Relaxed structures from a DFT study of these cases:
- P in place of one Mo atom in the top plane of the stepped Mo(321) surface
- P in place of one Mo atom 0.7 Å below the stepped Mo(321) surface
- P in place of one Mo atom 2.3 Å below the stepped Mo(321) surface
- P in place of one Mo atom 4.0 Å below the stepped Mo(321) surface

They can include metastable forms, forms that only their symmetry keeps from distorting, and reference structures, such as a clean host or a free molecule. Many lattices were held, and may come from another functional. Learned potentials proposed many of the starting structures, and made any amorphous part.

A slab (38 Mo and 1 P atoms), relaxed in rev-vdW-DF2 with the first 12 atoms held:
39
Lattice="8.1806 0 0 -3.6358 6.802 0 0 0 23.6" pbc="T T F"
Mo 0.909 1.943 5.5
Mo 3.636 1.943 5.5
Mo 6.363 1.943 5.5
Mo 0 4.373 6.341
Mo 2.727 4.373 6.341
Mo 5.454 4.373 6.341
Mo 0 0 7.183
Mo 2.727 0 7.183
Mo 5.454 0 7.183
Mo -0.909 2.429 8.025
Mo 1.818 2.429 8.025
Mo 4.545 2.429 8.025
Mo -1.852 4.845 8.807
Mo 0.874 4.847 8.809
Mo 3.603 4.843 8.808
Mo 0.877 0.463 9.681
Mo 3.607 0.469 9.686
Mo 6.331 0.462 9.686
Mo -0.016 2.903 10.502
Mo 2.71 2.909 10.531
Mo 5.438 2.909 10.513
Mo -0.902 5.346 11.38
Mo 1.824 5.349 11.38
Mo 4.556 5.338 11.392
Mo 7.291 0.946 12.24
Mo 1.825 0.955 12.236
Mo 4.559 0.968 12.23
Mo 0.889 3.398 13.037
Mo 6.348 3.374 12.987
Mo 3.629 3.397 13.054
Mo -2.738 5.784 13.946
Mo -0.012 5.826 13.941
Mo 2.695 5.804 13.929
Mo 5.39 1.443 14.644
Mo -0.051 1.467 14.609
Mo 2.647 1.463 14.622
Mo 1.664 3.835 15.328
Mo 4.554 3.819 15.335
P -1.014 3.864 15.337

A slab (38 Mo and 1 P atoms), relaxed in rev-vdW-DF2 with the first 12 atoms held:
39
Lattice="8.1806 0 0 -3.6358 6.802 0 0 0 23.6" pbc="T T F"
Mo 0.909 1.943 5.5
Mo 3.636 1.943 5.5
Mo 6.363 1.943 5.5
Mo 0 4.373 6.341
Mo 2.727 4.373 6.341
Mo 5.454 4.373 6.341
Mo 0 0 7.183
Mo 2.727 0 7.183
Mo 5.454 0 7.183
Mo -0.909 2.429 8.025
Mo 1.818 2.429 8.025
Mo 4.545 2.429 8.025
Mo -1.849 4.849 8.807
Mo 3.599 4.85 8.814
Mo 0.877 4.851 8.813
Mo 0.882 0.461 9.675
Mo 3.608 0.464 9.694
Mo 6.338 0.472 9.673
Mo -0.013 2.92 10.515
Mo 2.713 2.914 10.512
Mo 5.438 2.909 10.509
Mo -0.906 5.348 11.391
Mo 1.83 5.339 11.403
Mo 4.558 5.335 11.386
Mo 1.822 0.98 12.221
Mo 4.552 0.963 12.22
Mo 7.275 0.956 12.198
Mo -1.811 3.388 13.011
Mo 0.909 3.386 13.046
Mo 3.645 3.396 13.046
Mo -2.753 5.843 13.939
Mo -0.055 5.806 13.951
Mo 2.694 5.824 13.961
P -0.121 1.29 14.613
Mo 2.654 1.432 14.61
Mo 5.4 1.46 14.597
Mo -0.958 3.715 15.31
Mo 1.796 3.774 15.354
Mo 4.489 3.833 15.368

A slab (38 Mo and 1 P atoms), relaxed in rev-vdW-DF2 with the first 12 atoms held:
39
Lattice="8.1806 0 0 -3.6358 6.802 0 0 0 23.6" pbc="T T F"
Mo 0.909 1.943 5.5
Mo 3.636 1.943 5.5
Mo 6.363 1.943 5.5
Mo 0 4.373 6.341
Mo 2.727 4.373 6.341
Mo 5.454 4.373 6.341
Mo 0 0 7.183
Mo 2.727 0 7.183
Mo 5.454 0 7.183
Mo -0.909 2.429 8.025
Mo 1.818 2.429 8.025
Mo 4.545 2.429 8.025
Mo -1.849 4.846 8.811
Mo 0.878 4.849 8.799
Mo 3.604 4.843 8.806
Mo 0.881 0.461 9.67
Mo 3.611 0.471 9.671
Mo 6.338 0.46 9.688
Mo 0.001 2.908 10.532
Mo 2.718 2.906 10.507
Mo 5.444 2.908 10.519
Mo 1.827 5.348 11.367
Mo 4.548 5.335 11.392
Mo -0.886 5.369 11.353
Mo 1.827 0.944 12.217
Mo 4.556 0.969 12.242
Mo 7.286 0.952 12.214
P -1.772 3.394 12.763
Mo 0.914 3.377 13.021
Mo 3.616 3.392 13.048
Mo -2.781 5.793 13.898
Mo -0.004 5.834 13.921
Mo 2.688 5.806 13.923
Mo -0.026 1.321 14.629
Mo 5.331 1.419 14.588
Mo 2.616 1.417 14.661
Mo -1.086 3.75 15.006
Mo 1.75 3.791 15.384
Mo 4.367 3.807 15.38

A slab (38 Mo and 1 P atoms), relaxed in rev-vdW-DF2 with the first 12 atoms held:
39
Lattice="8.1806 0 0 -3.6358 6.802 0 0 0 23.6" pbc="T T F"
Mo 0.909 1.943 5.5
Mo 3.636 1.943 5.5
Mo 6.363 1.943 5.5
Mo 0 4.373 6.341
Mo 2.727 4.373 6.341
Mo 5.454 4.373 6.341
Mo 0 0 7.183
Mo 2.727 0 7.183
Mo 5.454 0 7.183
Mo -0.909 2.429 8.025
Mo 1.818 2.429 8.025
Mo 4.545 2.429 8.025
Mo 0.871 4.848 8.803
Mo 3.598 4.84 8.811
Mo -1.85 4.855 8.798
Mo 0.882 0.46 9.686
Mo 3.607 0.471 9.667
Mo 6.326 0.466 9.677
Mo -0.03 2.9 10.506
Mo 2.702 2.916 10.508
Mo 5.43 2.934 10.513
P 4.555 5.347 11.301
Mo -0.915 5.338 11.363
Mo 1.8 5.342 11.355
Mo 7.273 0.936 12.197
Mo 1.823 0.963 12.198
Mo 4.546 0.964 12.206
Mo 0.899 3.396 13.029
Mo 3.623 3.397 13.005
Mo 6.369 3.355 13.038
Mo -2.783 5.806 13.8
Mo -0.062 5.806 13.901
Mo 2.649 5.814 13.888
Mo -0.09 1.411 14.595
Mo 2.643 1.439 14.607
Mo 5.342 1.416 14.624
Mo -0.982 3.846 15.344
Mo 1.762 3.847 15.345
Mo 4.493 3.865 15.316
